Relaxed structures from a DFT study of an O vacancy near the interface of amorphous HfO2 on amorphous InGaZnO4

They can include metastable forms and reference structures, such as a clean host or a free molecule. Learned potentials proposed many of the starting structures, and made any amorphous part.

A periodic cell (Ga40Hf80In40O319Zn40, charge +1, net moment 1 μB), relaxed in HSE06:
519
Lattice="11 11 0 -11 11 0 0 0 26.3517" pbc="T T T"
O -3.136 12.06 0.049
O 7.905 12.053 0.045
O -4.938 8.408 0.114
O 6.064 8.402 0.097
In -9.284 9.31 0.262
In 1.721 9.309 0.253
O 4.369 5.72 0.428
O 4.386 16.719 0.446
O -5.82 11.079 0.467
O 5.181 11.082 0.476
Ga 0.87 4.32 0.713
O -7.561 8.28 0.671
O 3.439 8.274 0.663
Ga 0.871 15.336 0.726
In -1.433 2.119 0.908
O -0.608 5.591 0.876
In -1.485 13.158 0.888
O -0.611 16.611 0.899
Zn -5.755 13.02 0.999
Zn 5.225 13.021 1.015
O 0.201 7.961 1.127
O 0.183 18.98 1.126
O -3.339 9.79 1.518
O 7.663 9.783 1.504
Zn -4.024 7.473 1.591
Zn 6.973 7.487 1.594
O -3.81 5.406 1.691
O -3.812 16.417 1.69
In -6.155 9.567 1.821
In 4.836 9.563 1.817
In -1.299 9.539 1.866
O -10.254 10.299 1.86
O 0.739 10.289 1.853
In -9.105 12.036 1.919
In 1.873 12.034 1.93
In -1.298 20.548 1.875
O 0.761 2.829 1.982
O 1.848 5.359 1.971
O 0.796 13.859 2.008
O 1.848 16.386 1.97
Zn -3.722 11.595 2.08
Zn 7.271 11.591 2.06
Ga -1.995 5.498 2.22
In 3.637 6.6 2.198
O 3.645 13.138 2.208
O -7.345 13.15 2.195
Ga -2.001 16.512 2.237
In 3.636 17.607 2.207
O -2.216 7.441 2.303
O -2.222 18.451 2.314
O -4.384 13.418 2.371
O 6.616 13.412 2.374
Ga 0.653 6.753 2.463
Ga 0.643 17.769 2.464
O -1.761 3.652 2.63
O 9.261 11.853 2.648
O -1.761 14.667 2.632
O -1.744 11.883 2.653
O -5.642 7.75 2.773
O 5.351 7.748 2.773
O -7.792 10.446 2.825
O 3.197 10.431 2.819
Zn 2.959 3.776 2.9
Zn 2.938 14.769 2.896
Zn -4.805 15.212 2.919
Zn 6.189 15.209 2.923
O 1.983 7.817 3.112
O 1.975 18.835 3.11
O -5.145 10.843 3.4
O 5.851 10.838 3.39
O 4.501 4.899 3.464
O 4.492 15.891 3.46
O -0.538 5.916 3.625
Ga -9.368 9.622 3.572
Ga 1.623 9.606 3.569
O -0.541 16.929 3.636
Zn -6.756 11.936 3.71
Zn 4.229 11.915 3.71
In 0.106 3.839 3.784
Zn 8.144 13.457 3.849
In 0.103 14.853 3.798
O -0.702 9.289 3.921
Zn -2.837 13.46 3.855
O -0.707 20.298 3.928
O -9.781 11.618 4.094
O 1.213 11.602 4.094
O -3.342 5.995 4.533
In -1.89 7.597 4.51
O -3.351 16.995 4.535
In -1.9 18.607 4.516
O 1.992 4.014 4.579
In -0.814 11.368 4.59
In 10.187 11.376 4.589
O 1.992 15.029 4.583
In -5.202 7.2 4.74
In 5.784 7.187 4.743
Ga 6.829 10.383 4.85
O 3.678 6.848 4.948
Ga -4.161 10.384 4.856
O 3.69 17.869 4.932
O -3.714 8.655 4.98
O 7.27 8.652 4.98
O -4.221 14.284 5.035
O 6.76 14.292 5.029
O -0.802 2.642 5.184
O -2.828 11.672 5.237
O 8.16 11.684 5.221
O -0.8 13.632 5.182
O -8.941 9.449 5.425
O 2.054 9.436 5.421
O -7.252 12.712 5.395
O 3.732 12.679 5.398
In 3.622 4.851 5.546
In 3.629 15.87 5.527
Ga -3.754 4.828 5.895
Ga -3.751 15.826 5.9
Ga -7.992 8.043 6.121
Ga 2.992 8.03 6.126
In -8.983 11.633 6.08
In 2.008 11.606 6.085
Zn -5.563 13.17 6.072
Zn 5.413 13.168 6.061
O -5.368 5.642 6.302
O 5.623 5.621 6.307
O -5.022 11.098 6.336
O 5.967 11.09 6.332
O -1.088 18.508 6.448
O -1.097 7.497 6.456
O -0.052 10.732 6.489
O -0.051 21.751 6.48
O -6.252 8.5 6.725
O 4.731 8.49 6.727
Zn 0.383 19.799 6.736
Zn 0.37 8.787 6.76
Ga -0.377 3.051 6.934
Ga -0.376 14.037 6.933
Ga -3.268 11.983 7.092
Ga 7.719 11.993 7.075
O 0.057 4.763 7.421
O -2.691 4.905 7.403
O 1.803 7.431 7.369
O 0.071 15.756 7.373
O -2.675 15.901 7.395
O 1.817 18.432 7.355
Ga -6.129 10.167 7.481
Ga 4.857 10.159 7.477
O 3.298 15.518 7.539
O 0.99 1.926 7.585
O 3.283 4.528 7.566
Ga -1.249 6.089 7.578
O 0.988 12.908 7.589
Ga -1.232 17.085 7.556
Zn -5.457 6.988 7.724
Zn 5.513 6.974 7.729
O -7.866 10.74 7.694
O 3.115 10.717 7.712
O -4.529 13.257 7.719
O 6.452 13.261 7.697
O -1.826 2.18 7.753
O -1.813 13.158 7.759
Zn 1.73 16.611 8.041
Zn 1.726 5.62 8.087
O -2.567 10.588 8.071
O 8.426 10.609 8.057
In -0.625 11.372 8.423
In 10.37 11.379 8.411
O -3.839 7.298 8.71
O 7.141 7.307 8.676
O 0.578 9.524 8.834
O 0.601 20.552 8.801
In -3.219 3.469 8.92
In -3.192 14.475 8.946
Zn 2.015 2.278 9.146
O -5.266 10.434 9.057
O 5.719 10.427 9.053
Zn 2.027 13.233 9.142
In 7.534 9.204 9.243
Ga -8.637 10.029 9.244
Ga 4.184 15.553 9.231
Ga 4.188 4.551 9.256
O 4.496 6.442 9.284
O -0.777 6.662 9.326
In -3.458 9.204 9.279
Ga 2.352 9.995 9.265
O 4.491 17.457 9.253
O -0.706 17.66 9.281
Zn 5.47 12.407 9.45
Zn -5.505 12.423 9.45
O -7.085 13.711 9.556
O 3.912 13.706 9.556
O -7.38 8.93 9.994
O 3.616 8.909 10.021
O -4.917 15.48 10.023
O 6.072 15.497 10.004
Ga -0.102 19.321 10
O 2.359 5.426 10.097
Ga -0.119 8.32 10.062
O 2.381 16.409 10.052
O -8.847 11.503 10.264
O 2.133 11.468 10.287
O -3.838 12.996 10.313
O 7.138 12.987 10.278
O -0.929 0.944 10.356
O -0.944 11.856 10.385
In 6.326 6.588 10.549
O -1.871 14.948 10.512
Ga 3.134 18.159 10.516
O -1.708 20.064 10.519
O -2.029 3.974 10.611
In -4.712 6.612 10.552
Ga 3.145 7.143 10.563
O -1.747 8.989 10.603
Ga -1.364 16.681 10.74
Ga -1.426 5.702 10.776
O 1.31 2.773 10.927
O 1.335 13.74 10.924
O 1.382 18.933 11.04
O 1.369 7.906 11.076
O -4.549 8.794 11.097
O 6.475 8.798 11.091
Ga -6.11 9.877 11.087
Ga 4.898 9.862 11.099
O -5.989 11.705 11.305
O 5.001 11.693 11.312
In 8.314 11.721 11.335
In -2.702 11.681 11.369
Zn 0.624 0.699 11.514
Ga 1.645 15.416 11.52
O -2.799 17.503 11.466
Ga 1.639 4.437 11.602
O -2.875 6.428 11.622
Zn 0.605 11.654 11.553
In -7.645 12.886 11.569
In 3.344 12.866 11.577
Zn -4.372 14.329 11.742
Zn 6.718 14.389 11.695
O -0.052 5.239 11.909
O -6.495 6.746 11.867
O 4.543 6.739 11.903
O 0.06 16.365 11.888
O 3.389 3.959 12.153
O 3.374 14.951 12.18
In -2.462 19.412 12.395
In -1.197 3.287 12.492
In -2.455 8.428 12.533
O 0.31 9.988 12.586
In -1.343 14.285 12.592
O 0.366 21.058 12.559
O 4.206 9.444 12.784
O -6.796 9.457 12.775
Ga 4.412 5.219 12.913
O -3.209 13.111 12.926
O 7.87 13.2 12.887
Ga 4.374 16.25 12.902
Ga 1.052 19.415 12.909
Ga 1.029 8.345 12.954
O -2.896 10.492 13.008
O 8.152 10.528 12.959
O -0.288 1.6 13.182
O -0.307 12.578 13.209
O -4.983 15.366 13.234
O 6.096 15.548 13.172
O -8.374 12.092 13.333
O 2.593 12.077 13.34
O -0.611 18.594 13.34
O -0.641 7.518 13.364
O 2.054 17.789 13.416
O 1.979 6.723 13.456
Zn -5.51 8.292 13.465
Zn 5.483 8.276 13.488
O 1.08 3.94 13.613
Zn -3.316 5.809 13.746
O 1.049 14.944 13.672
O -3.819 7.648 13.838
O 7.238 7.808 13.828
Zn 10.153 10.733 13.837
Zn -0.823 10.721 13.903
O -1.674 4.649 14.005
Hf 0.311 16.815 13.993
Hf 0.192 5.763 14.135
Zn -7.763 10.386 14.117
Zn 3.222 10.363 14.122
Hf 1.359 2.142 14.459
Hf 1.336 13.121 14.474
Hf -3.663 11.952 14.638
Hf 7.379 11.995 14.607
O 4.146 16.511 14.745
O 1.832 19.897 14.748
O 4.23 5.545 14.754
O 1.846 8.872 14.755
O -5.377 13.251 15.126
O 5.604 13.271 15.076
O -1.324 16.635 15.175
Zn -2.874 17.88 15.16
Hf 2.978 7.163 15.272
O -6.296 8.219 15.318
Hf 2.966 18.205 15.255
O 4.735 8.226 15.359
O -2.12 10.868 15.394
O 8.913 10.892 15.353
Hf 5.6 15.247 15.41
Hf -5.33 15.258 15.359
O -10.38 11.34 15.518
O 0.61 11.304 15.522
O -3.72 5.198 15.713
O -4.994 10.808 15.708
O 6.056 10.845 15.723
O -2.618 13.375 15.693
O 8.385 13.356 15.709
O 1.616 5.72 15.819
O 1.39 16.941 15.826
O 0.013 2.791 15.937
O -0.831 6.016 15.931
O -8.205 13.617 15.866
O 2.793 13.633 15.866
O -7.739 10.76 16.048
O 3.298 10.766 16.041
O 0.028 13.748 16.027
O -3.749 16.276 15.974
Hf -1.837 4.266 16.189
Hf -1.812 15.117 16.375
Hf -1.053 1.132 16.545
Hf -6.536 12.277 16.531
Hf 4.487 12.269 16.529
Hf -1.049 12.078 16.571
O 7.669 8.103 16.71
Hf 1.336 9.744 16.709
Hf -9.674 9.791 16.672
Hf -5.147 9.014 16.771
Hf 5.891 9.047 16.771
O -3.457 8.066 16.927
O -0.18 8.268 17.149
O -0.225 19.13 17.093
O 2.448 7.877 17.159
O 2.476 18.899 17.163
O -5.692 15.18 17.341
O 5.312 15.226 17.341
Hf 1.717 3.324 17.502
Hf 0.582 6.407 17.45
Hf 1.731 14.341 17.512
O -0.097 15.523 17.564
O -0.136 4.338 17.65
Hf 0.845 17.549 17.726
O 10.45 10.545 17.797
O -0.514 10.607 17.848
O -5.881 7.378 17.902
O 5.238 7.383 17.907
O -2.703 4.59 17.965
O -5.211 12.414 18.041
O 5.817 12.448 18.047
O -2.641 15.526 18.092
Hf -1.934 19.715 18.148
Hf -4.246 6.076 18.164
Hf -1.95 8.75 18.151
Hf -4.299 16.953 18.176
O -1.701 1.953 18.286
O -1.624 13.032 18.27
O -7.598 13.229 18.274
O 3.427 13.233 18.263
O -8.765 10.247 18.35
O 2.247 10.296 18.358
O 2.082 5.131 18.548
O -5.888 9.875 18.523
O 5.098 9.896 18.495
O 7.928 10.326 18.549
O -3.022 10.424 18.558
O 2.168 16.088 18.624
O 0.965 1.96 18.688
O 0.985 13.108 18.798
Hf -7.418 8.494 19.017
Hf 3.549 8.498 19.028
O -2.867 18.111 19.106
O -2.885 7.171 19.197
Hf -5.848 14.139 19.159
Hf 5.187 14.189 19.17
Hf -1.182 3.763 19.299
O -0.42 6.122 19.327
Hf -1.055 14.796 19.364
O -0.356 17.02 19.421
Hf -1.342 11.438 19.644
Hf 9.669 11.427 19.617
O 1.645 18.648 19.582
O -5.154 5.241 19.7
O 1.661 7.769 19.69
Hf 6.301 11.234 19.739
Hf -8.491 11.806 19.694
Hf 2.557 11.837 19.71
O -5.15 16.152 19.73
Hf -4.7 11.23 19.763
O -1.032 8.929 19.987
O -0.997 19.787 19.973
O -4.203 13.416 20.154
O 6.82 13.473 20.172
Hf 1.374 5.764 20.375
O -6.491 12.229 20.371
O 4.543 12.262 20.375
O -2.369 4.757 20.539
Hf 1.439 16.687 20.514
O 4.26 7.535 20.632
O -8.037 9.86 20.603
O 3.022 9.903 20.604
O -10.512 11.099 20.584
O 0.504 11.154 20.623
O -2.301 15.729 20.603
O -1.309 2.184 20.741
O 0.406 4.033 20.727
O -6.755 7.552 20.655
O -1.287 13.194 20.758
O -6.88 14.791 20.806
O 4.134 14.821 20.809
O 0.48 14.995 20.838
Hf -1.748 6.671 20.919
O 8.12 11.134 20.887
O -2.89 11.155 20.928
Hf -1.727 17.68 20.922
Hf 0.773 9.1 21.047
Hf 0.786 20.079 21.047
O -5.021 9.902 21.437
O 5.984 9.914 21.43
O -8.772 12.954 21.397
O 2.277 12.95 21.433
Hf 4.65 5.675 21.623
Hf 4.691 16.697 21.623
Hf -3.472 3.523 21.733
O 0.16 7.021 21.748
Hf -3.522 14.507 21.694
O 0.211 17.988 21.77
O -3.116 18.815 21.818
Hf 0.352 2.253 21.891
O -3.092 7.814 21.866
Hf 0.385 13.16 21.906
O 2.533 5.912 21.993
O 2.589 16.941 22.082
O -4.474 5.19 22.295
Hf -6.819 9.196 22.261
Hf 4.182 9.209 22.263
Hf -6.908 13.296 22.327
Hf 4.127 13.314 22.348
O -4.484 16.189 22.283
Hf -3.095 9.763 22.399
Hf 7.892 9.754 22.37
O -0.907 20.516 22.546
O 2.083 8.673 22.592
O -0.931 9.538 22.584
O 2.072 19.683 22.601
O -6.983 11.188 22.839
O -2.038 5.635 22.857
O 4.05 11.203 22.851
O -4.874 13.395 22.862
O 6.169 13.407 22.882
O -2.016 16.712 22.884
O -5.903 7.37 23.087
O 5.081 7.371 23.078
O -2.27 2.88 23.232
O 4.14 4.264 23.221
O -2.347 13.929 23.23
O 4.169 15.263 23.234
O 0.578 0.815 23.444
O 0.408 3.396 23.532
Hf 1.533 6.953 23.457
O 0.622 11.776 23.48
O 0.366 14.337 23.547
Hf 1.531 17.986 23.523
Hf -3.742 6.717 23.571
Hf -3.751 17.717 23.551
O -2.491 11.11 24.012
O 8.515 11.096 23.984
O -3.744 8.757 24.116
O 7.26 8.752 24.091
Hf -1.315 4.419 24.344
O -7.761 13.076 24.29
O 3.254 13.088 24.306
Hf -1.318 15.404 24.335
Hf -0.612 10.4 24.392
Hf 10.392 10.397 24.361
O -7.035 9.24 24.496
O 3.968 9.251 24.499
O 0.099 6.012 24.598
O -4.891 11.3 24.57
O 6.123 11.304 24.585
Hf -3.723 12.998 24.572
Hf 7.328 12.978 24.57
O 0.093 17.003 24.618
O 2.958 6.332 24.695
O 2.957 17.339 24.738
O -5.102 5.845 24.896
O 0.621 8.62 24.898
Hf -6.886 11.213 24.872
Hf 4.122 11.223 24.883
O -5.112 16.838 24.88
O 0.626 19.607 24.898
Hf 1.194 2.04 25.002
Hf 1.193 13.046 25.03
Hf 3.996 4.354 25.187
Hf 3.995 15.354 25.198
O -2.496 6.344 25.251
Hf -6.406 7.416 25.336
Hf 4.582 7.415 25.321
O -2.527 17.33 25.28
O -2.787 3.612 25.559
O -2.763 14.59 25.596
O -5.444 14.062 25.721
Hf -3.725 10.027 25.79
Hf 7.283 10.012 25.778
O 5.549 14.074 25.756
O -0.204 0.771 25.908
O -0.276 3.312 25.932
Hf -0.838 7.265 25.866
O -1.697 9.236 25.896
O -0.225 11.803 25.928
O -0.27 14.341 25.949
Hf -0.861 18.256 25.875
O -1.698 20.23 25.867
O 2.249 3.676 25.994
O 2.249 14.681 26.005
O -8.626 11.359 26.117
O 2.37 11.363 26.124
Zn -4.119 15.843 26.229
Zn -4.171 4.793 26.252
